Relaxed surfaces of Ti3P (I-4)

Miller indices refer to the conventional cell with roughly a = 10.0 Å, c = 5.0 Å. A slab's termination, or an adsorbate's site, needn't be the most stable one. Unless it was free, the lattice is the bulk crystal's, which may come from another functional.

A (130) slab (16 P and 48 Ti atoms), relaxed in r2SCAN:
64
Lattice="4.9455 0 0 2.4728 15.7597 0 0 0 27.6547" pbc="T T F"
Ti 3.786 6.388 7.567
P 1.36 6.463 8.012
Ti 5.102 2.699 8.229
Ti 2.401 8.703 8.187
Ti 2.491 4.207 8.595
P 6.01 14.706 8.803
Ti 2.512 1.221 8.935
Ti 3.596 14.132 9.003
P 6.101 10.516 9.286
Ti 4.8 8.282 9.4
Ti 3.635 11.153 9.362
Ti 4.92 5.188 9.68
Ti 4.947 0.546 10.147
P 3.838 2.89 10.261
Ti 2.554 6.579 10.259
Ti 6.253 12.779 10.364
Ti 1.34 2.967 10.876
Ti 2.607 9.145 11.064
P 3.82 12.888 11.148
Ti 4.932 15.212 11.209
Ti 4.955 10.535 11.671
P 1.099 5.226 12.017
Ti 4.855 7.436 11.984
Ti 3.596 4.545 12.146
Ti 3.602 1.731 12.468
Ti 2.374 14.602 12.545
P 1.101 1.044 12.562
Ti 2.465 11.584 12.757
Ti 2.479 6.864 13.278
P 6.326 9.202 13.263
Ti 5.012 12.914 13.363
Ti 1.353 3.306 13.698
Ti 3.825 9.301 13.957
Ti 5.012 15.454 14.292
P 3.853 3.405 14.392
Ti 4.952 5.744 14.377
Ti 4.938 1.024 14.898
P 3.573 11.563 15.093
Ti 2.374 13.765 15.11
Ti 6.074 10.876 15.187
Ti 6.069 8.062 15.509
P 3.571 7.381 15.637
Ti 2.382 5.171 15.671
Ti 2.482 2.073 15.983
Ti 4.932 13.156 16.445
P 3.82 15.479 16.507
Ti 5.08 3.463 16.591
Ti 3.813 9.64 16.779
Ti 6.253 15.588 17.29
Ti 5.027 6.029 17.396
P 6.31 9.718 17.393
Ti 2.475 12.062 17.507
Ti 2.447 7.42 17.975
Ti 1.163 1.455 18.293
Ti 2.327 4.325 18.254
P 3.628 2.092 18.368
Ti 4.985 11.387 18.72
Ti 3.596 14.236 18.652
P 6.01 13.662 18.852
Ti 4.964 8.401 19.059
Ti 2.629 9.909 19.426
Ti 4.873 3.905 19.468
P 3.833 6.144 19.643
Ti 1.313 6.22 20.088

A (312) slab (24 P and 72 Ti atoms), relaxed in r2SCAN with the first 32 atoms held:
96
Lattice="7.4692 0 0 -3.2746 16.9058 0 0 0 25.5526" pbc="T T F"
Ti 2.749 7.253 11.241
Ti 2.924 12.169 11.323
Ti 3.833 15.194 11.293
Ti 3.174 2.377 11.383
Ti -0.079 7.318 11.438
P 5.086 6.202 11.52
P 3.813 9.687 11.475
Ti 5.969 3.879 11.685
Ti -1.773 13.026 11.8
P -1.166 15.53 11.797
Ti 5.984 1.02 11.874
Ti 1.084 14.429 11.952
P 0.656 2.392 12.179
Ti 1.445 9.653 12.246
Ti 1.207 4.836 12.313
Ti -1.349 10.28 12.366
Ti 3.568 0.089 13.187
Ti 4.652 8.029 13.239
Ti 3.743 5.005 13.269
Ti 0.718 12.118 13.329
Ti 0.74 0.154 13.384
P 4.632 2.522 13.421
P 2.63 15.943 13.466
Ti 3.513 13.62 13.63
Ti -0.955 5.861 13.745
P -0.347 8.366 13.743
Ti 3.528 10.761 13.819
Ti 1.902 7.265 13.897
P -1.8 12.133 14.125
Ti 2.263 2.489 14.192
Ti -0.53 3.115 14.312
Ti -1.249 14.577 14.259
Ti 4.515 4.643 7.412
Ti 4.463 9.641 7.528
Ti -1.936 12.489 7.526
Ti 1.513 4.788 7.644
P 5.495 7.212 7.568
P -0.675 3.619 7.665
Ti 1.505 16.701 7.677
Ti 0.036 1.265 7.755
Ti -0.168 10.461 7.91
P 0.475 12.951 7.946
Ti 4.217 15.402 8.115
Ti 2.767 11.945 8.234
P -1.121 16.723 8.151
Ti 3.119 6.934 8.388
Ti 0.346 7.66 8.525
Ti 2.829 2.198 8.596
Ti 6.264 5.478 9.306
Ti 1.949 14.44 9.302
Ti 5.363 2.437 9.377
Ti -0.889 14.547 9.44
Ti 2.355 9.575 9.461
P 6.254 0 9.566
P 4.314 13.38 9.587
Ti 5.129 11.004 9.736
Ti 0.701 3.276 9.831
P 1.291 5.778 9.881
Ti 5.146 8.205 9.911
Ti 3.552 4.662 9.966
P -0.172 9.535 10.226
Ti 0.598 16.823 10.235
Ti 0.4 11.941 10.344
Ti 1.093 0.546 10.389
Ti 5.486 0.853 15.191
Ti 1.109 9.82 15.173
Ti 1.518 4.997 15.331
Ti 1.268 14.763 15.307
P 3.459 8.777 15.37
Ti -1.716 9.872 15.352
P 2.161 12.25 15.357
P 0.507 1.268 15.633
Ti 4.329 6.449 15.637
Ti 4.061 15.66 15.695
Ti 4.333 3.622 15.789
Ti 2.705 0.116 15.904
P 6.498 4.924 16.04
Ti -0.444 7.375 16.14
Ti -0.197 12.21 16.236
Ti 4.471 12.858 16.245
Ti 1.949 2.738 17.039
Ti 2.135 7.572 17.023
Ti 3.004 10.567 17.027
Ti -0.935 14.632 17.186
P 4.281 1.629 17.333
Ti 6.562 2.7 17.283
P 2.865 5.117 17.429
Ti 1.98 16.266 17.543
Ti 4.833 8.432 17.582
P -2.032 10.957 17.61
Ti 2.049 13.343 17.61
Ti 0.096 9.645 17.65
Ti 0.646 0.268 17.873
Ti 0.459 5.361 18.019
Ti 5.202 5.421 18.002
P 4.063 14.776 18.05
